Relaxed surfaces of ScOBr (P4/nmm)

Miller indices refer to the conventional cell with roughly a = 3.9 Å, c = 9.4 Å. A slab's termination, or an adsorbate's site, needn't be the most stable one. Unless it was free, the lattice is the bulk crystal's, which may come from another functional.

A (001) slab (4 Br, 4 O and 4 Sc atoms), relaxed in r2SCAN+rVV10:
12
Lattice="3.8633 0 0 0 3.8633 0 0 0 30.4599" pbc="T T F"
Br 0.966 0.966 7.374
Sc 0.966 0.966 9.783
O 2.897 0.966 10.607
O 0.966 2.897 10.607
Sc 2.897 2.897 11.431
Br 2.897 2.897 13.84
Br 0.966 0.966 16.62
Sc 0.966 0.966 19.029
O 2.897 0.966 19.853
O 0.966 2.897 19.853
Sc 2.897 2.897 20.677
Br 2.897 2.897 23.086

A (001) slab (6 Br, 6 O and 6 Sc atoms), relaxed in r2SCAN+rVV10 with the first 6 atoms held:
18
Lattice="3.8633 0 0 0 3.8633 0 0 0 39.5998" pbc="T T F"
Br 0.966 0.966 16.59
Sc 0.966 0.966 18.986
O 2.897 0.966 19.8
O 0.966 2.897 19.8
Sc 2.897 2.897 20.614
Br 2.897 2.897 23.01
Br 0.966 0.966 7.374
Sc 0.966 0.966 9.783
O 2.897 0.966 10.607
O 0.966 2.897 10.607
Sc 2.897 2.897 11.431
Br 2.897 2.897 13.84
Br 0.966 0.966 25.76
Sc 0.966 0.966 28.169
O 2.897 0.966 28.993
O 0.966 2.897 28.993
Sc 2.897 2.897 29.817
Br 2.897 2.897 32.226
